Relaxed structures: LiNiH3

In LiNiH3, every Li atom was replaced by Cu or Zn. Each began in the structure of LiNiH3, and the atoms and the lattice relaxed within its symmetry.

LiNiH3 (Pm-3m), relaxed in LDA (Quantum ESPRESSO):
{"group": "Pm-3m", "cell": {"a": 3.178}, "sites": [["H", "3c", 0, 0.5, 0.5], ["Li", "1a", 0, 0, 0], ["Ni", "1b", 0.5, 0.5, 0.5]]}

LiNiH3 (Pm-3m), relaxed in MS1 (VASP):
{"group": "Pm-3m", "cell": {"a": 3.23}, "sites": [["H", "3c", 0, 0.5, 0.5], ["Li", "1a", 0, 0, 0], ["Ni", "1b", 0.5, 0.5, 0.5]]}

LiNiH3 (Pm-3m), relaxed in HSE06 (our DFT code):
{"group": "Pm-3m", "cell": {"a": 3.212}, "sites": [["H", "3c", 0, 0.5, 0.5], ["Li", "1a", 0, 0, 0], ["Ni", "1b", 0.5, 0.5, 0.5]]}

CuNiH3 (Pm-3m), unstable to distortion according to a learned potential, relaxed in PBEsol (our DFT code):
{"group": "Pm-3m", "cell": {"a": 3.177}, "sites": [["Cu", "1a", 0, 0, 0], ["H", "3c", 0, 0.5, 0.5], ["Ni", "1b", 0.5, 0.5, 0.5]]}

CuNiH3 (Pm-3m), unstable to distortion according to a learned potential, relaxed in LDA (Quantum ESPRESSO):
{"group": "Pm-3m", "cell": {"a": 3.146}, "sites": [["Cu", "1a", 0, 0, 0], ["H", "3c", 0, 0.5, 0.5], ["Ni", "1b", 0.5, 0.5, 0.5]]}

CuNiH3 (Pm-3m), unstable to distortion according to a learned potential, relaxed in MS1 (VASP):
{"group": "Pm-3m", "cell": {"a": 3.198}, "sites": [["Cu", "1a", 0, 0, 0], ["H", "3c", 0, 0.5, 0.5], ["Ni", "1b", 0.5, 0.5, 0.5]]}

CuNiH3 (Pm-3m), unstable to distortion according to a learned potential, relaxed in r2SCAN+rVV10 (our DFT code):
{"group": "Pm-3m", "cell": {"a": 3.183}, "sites": [["Cu", "1a", 0, 0, 0], ["H", "3c", 0, 0.5, 0.5], ["Ni", "1b", 0.5, 0.5, 0.5]]}

CuNiH3 (Pm-3m), unstable to distortion according to a learned potential, relaxed in HSE06 (our DFT code):
{"group": "Pm-3m", "cell": {"a": 3.206}, "sites": [["Cu", "1a", 0, 0, 0], ["H", "3c", 0, 0.5, 0.5], ["Ni", "1b", 0.5, 0.5, 0.5]]}

ZnNiH3 (Pm-3m), unstable to distortion according to a learned potential, relaxed in PBEsol (our DFT code):
{"group": "Pm-3m", "cell": {"a": 3.272}, "sites": [["H", "3c", 0, 0.5, 0.5], ["Ni", "1b", 0.5, 0.5, 0.5], ["Zn", "1a", 0, 0, 0]]}

ZnNiH3 (Pm-3m), unstable to distortion according to a learned potential, relaxed in LDA (Quantum ESPRESSO):
{"group": "Pm-3m", "cell": {"a": 3.241}, "sites": [["H", "3c", 0, 0.5, 0.5], ["Ni", "1b", 0.5, 0.5, 0.5], ["Zn", "1a", 0, 0, 0]]}

ZnNiH3 (Pm-3m), unstable to distortion according to a learned potential, relaxed in MS1 (VASP):
{"group": "Pm-3m", "cell": {"a": 3.293}, "sites": [["H", "3c", 0, 0.5, 0.5], ["Ni", "1b", 0.5, 0.5, 0.5], ["Zn", "1a", 0, 0, 0]]}

ZnNiH3 (Pm-3m), unstable to distortion according to a learned potential, relaxed in r2SCAN+rVV10 (our DFT code):
{"group": "Pm-3m", "cell": {"a": 3.27}, "sites": [["H", "3c", 0, 0.5, 0.5], ["Ni", "1b", 0.5, 0.5, 0.5], ["Zn", "1a", 0, 0, 0]]}

ZnNiH3 (Pm-3m), unstable to distortion according to a learned potential, relaxed in HSE06 (our DFT code):
{"group": "Pm-3m", "cell": {"a": 3.28}, "sites": [["H", "3c", 0, 0.5, 0.5], ["Ni", "1b", 0.5, 0.5, 0.5], ["Zn", "1a", 0, 0, 0]]}

CuNiH3 (Pm-3m), held on the lattice of LiNiH3, spin-polarized, relaxed in r2SCAN (our DFT code):
{"group": "Pm-3m", "cell": {"a": 3.218}, "sites": [["Cu", "1a", 0, 0, 0], ["H", "3c", 0, 0.5, 0.5], ["Ni", "1b", 0.5, 0.5, 0.5]]}

CuNiH3 (Pm-3m), held on the lattice of LiNiH3, spin-polarized, relaxed in PBEsol (our DFT code):
{"group": "Pm-3m", "cell": {"a": 3.21}, "sites": [["Cu", "1a", 0, 0, 0], ["H", "3c", 0, 0.5, 0.5], ["Ni", "1b", 0.5, 0.5, 0.5]]}

CuNiH3 (Pm-3m), held on the lattice of LiNiH3, spin-polarized, relaxed in LDA (Quantum ESPRESSO):
{"group": "Pm-3m", "cell": {"a": 3.178}, "sites": [["Cu", "1a", 0, 0, 0], ["H", "3c", 0, 0.5, 0.5], ["Ni", "1b", 0.5, 0.5, 0.5]]}

CuNiH3 (Pm-3m), held on the lattice of LiNiH3, spin-polarized, relaxed in MS1 (VASP):
{"group": "Pm-3m", "cell": {"a": 3.23}, "sites": [["Cu", "1a", 0, 0, 0], ["H", "3c", 0, 0.5, 0.5], ["Ni", "1b", 0.5, 0.5, 0.5]]}

CuNiH3 (Pm-3m), held on the lattice of LiNiH3, spin-polarized, relaxed in r2SCAN+rVV10 (our DFT code):
{"group": "Pm-3m", "cell": {"a": 3.21}, "sites": [["Cu", "1a", 0, 0, 0], ["H", "3c", 0, 0.5, 0.5], ["Ni", "1b", 0.5, 0.5, 0.5]]}
